Relaxed point defects in CdIn4Sb4Se (R3m)

Each is one defect in a periodic cell, named by the atoms that it adds and removes. Nearby atoms may have rearranged, and its site needn't be the most stable one. Unless it was free, the lattice is the bulk crystal's, which may come from another functional.

One Cd vacancy (Cd15In64Sb64Se16, charge -2), relaxed in r2SCAN+rVV10:
159
Lattice="-18.2812 0 0 -9.1406 -15.832 0 -9.1406 5.2773 18.5299" pbc="T T T"
Cd -20.586 -11.896 0.005
Cd -15.96 -11.886 0.004
Cd -6.926 -11.867 0.018
Cd -11.333 -11.834 0.019
Cd -18.281 -7.885 0.005
Cd -9.132 -7.907 0
Cd -11.415 -3.968 -0.001
Cd -6.864 -3.96 0
Cd -15.945 -3.901 0.019
Cd -2.363 -3.912 0.019
Cd -13.705 -0.095 0.02
Cd -4.537 -0.069 0.018
Se -22.859 -13.216 0.819
Se -18.27 -13.19 0.842
Se -13.681 -13.198 0.819
Se -9.138 -13.158 0.794
Se -20.559 -9.245 0.841
Se -15.998 -9.236 0.841
Se -18.288 -5.257 0.819
Se -15.949 -1.34 0.79
Se -2.318 -1.35 0.791
Se -11.427 -9.195 0.855
Se -6.848 -9.215 0.853
Se -13.686 -5.297 0.852
Se -9.136 -5.28 0.868
Se -4.605 -5.311 0.855
Se -11.376 -1.339 0.856
Se -6.873 -1.33 0.853
In -27.42 -13.17 3.363
In -22.867 -13.212 3.437
In -13.682 -13.198 3.437
In -18.285 -5.249 3.438
In -20.585 -1.33 3.36
In -15.975 -1.327 3.359
In -18.275 -13.195 3.471
In -25.143 -9.238 3.478
In -20.571 -9.234 3.471
In -15.993 -9.228 3.471
In -11.418 -9.227 3.481
In -22.862 -5.274 3.481
In -13.708 -5.267 3.477
In -9.139 -5.275 3.499
In -11.421 -1.328 3.483
In -6.848 -1.322 3.479
Sb -25.159 -14.525 4.359
Sb -20.568 -14.508 4.399
Sb -15.979 -14.503 4.398
Sb -11.399 -14.527 4.357
Sb -22.852 -10.57 4.397
Sb -18.28 -10.552 4.41
Sb -13.71 -10.559 4.399
Sb -9.143 -10.562 4.416
Sb -20.561 -6.59 4.398
Sb -16.007 -6.585 4.397
Sb -11.43 -6.592 4.428
Sb -6.856 -6.603 4.43
Sb -18.279 -2.606 4.355
Sb -13.717 -2.629 4.414
Sb -9.133 -2.632 4.432
Sb -4.561 -2.635 4.415
In -22.846 -10.559 7.231
In -18.282 -10.552 7.244
In -13.717 -10.553 7.233
In -27.424 -10.548 7.24
In -20.565 -6.6 7.233
In -16.002 -6.598 7.231
In -22.856 -2.641 7.239
In -18.281 -2.632 7.183
In -13.707 -2.639 7.238
In -20.563 1.317 7.185
In -16 1.317 7.186
In -11.422 1.326 7.234
In -6.854 1.328 7.231
In -25.127 -6.604 7.262
In -11.437 -6.598 7.259
In -9.137 -2.625 7.263
Sb -29.711 -11.882 8.182
Sb -25.136 -11.881 8.182
Sb -20.564 -11.871 8.211
Sb -15.999 -11.87 8.21
Sb -27.425 -7.912 8.209
Sb -22.839 -7.928 8.219
Sb -18.283 -7.914 8.208
Sb -13.726 -7.92 8.216
Sb -25.137 -3.96 8.211
Sb -20.558 -3.954 8.182
Sb -16.004 -3.953 8.182
Sb -11.424 -3.954 8.209
Sb -22.846 0.006 8.183
Sb -18.282 0.002 8.176
Sb -13.715 0.009 8.183
Sb -9.137 0.02 8.219
In -29.715 -11.883 11.018
In -25.126 -11.881 11.018
In -27.421 -7.918 11.04
In -18.274 -7.94 11.05
In -25.131 -3.957 11.042
In -20.553 -3.964 11.018
In -16.005 -3.963 11.017
In -11.425 -3.956 11.04
In -22.849 0.01 11.019
In -18.279 -0.001 11.011
In -13.71 0.012 11.018
In -20.545 -11.863 11.052
In -16.013 -11.863 11.052
In -22.813 -7.937 11.063
In -13.743 -7.935 11.06
In -9.139 0.041 11.063
Sb -29.712 -9.241 11.976
Sb -25.129 -9.24 11.977
Sb -27.419 -5.276 11.995
Sb -22.841 -5.28 11.979
Sb -18.277 -5.288 11.988
Sb -13.716 -5.278 11.976
Sb -25.134 -1.311 11.979
Sb -20.564 -1.32 11.971
Sb -15.993 -1.32 11.971
Sb -11.426 -1.311 11.977
Sb -22.859 2.642 11.99
Sb -18.28 2.639 11.972
Sb -13.702 2.644 11.988
Sb -20.539 -9.247 12.063
Sb -16.01 -9.247 12.065
Sb -9.139 2.665 12.066
In -25.107 -9.251 14.814
In -29.726 -9.249 14.812
In -27.415 -5.277 14.832
In -22.818 -5.292 14.816
In -18.275 -5.303 14.83
In -13.729 -5.292 14.812
In -25.133 -1.291 14.816
In -20.562 -1.318 14.809
In -15.996 -1.32 14.809
In -11.425 -1.291 14.814
In -18.281 2.636 14.81
In -13.69 2.649 14.83
In -22.876 2.651 14.832
In -20.39 -9.339 14.925
In -16.157 -9.334 14.928
In -9.144 2.838 14.929
Sb -32.015 -10.537 15.764
Sb -27.418 -10.55 15.751
Sb -22.816 -10.539 15.762
Sb -29.707 -6.6 15.756
Sb -25.122 -6.601 15.756
Sb -20.558 -6.634 15.765
Sb -15.989 -6.631 15.762
Sb -27.419 -2.629 15.757
Sb -22.852 -2.641 15.75
Sb -18.279 -2.646 15.753
Sb -13.704 -2.642 15.751
Sb -25.169 1.337 15.764
Sb -20.574 1.324 15.752
Sb -15.991 1.322 15.754
Sb -11.398 1.336 15.764
Sb -18.273 -10.55 16.303
Cd -27.405 -10.552 18.527
Cd -31.991 -2.653 18.526
Cd -22.853 -2.634 18.525
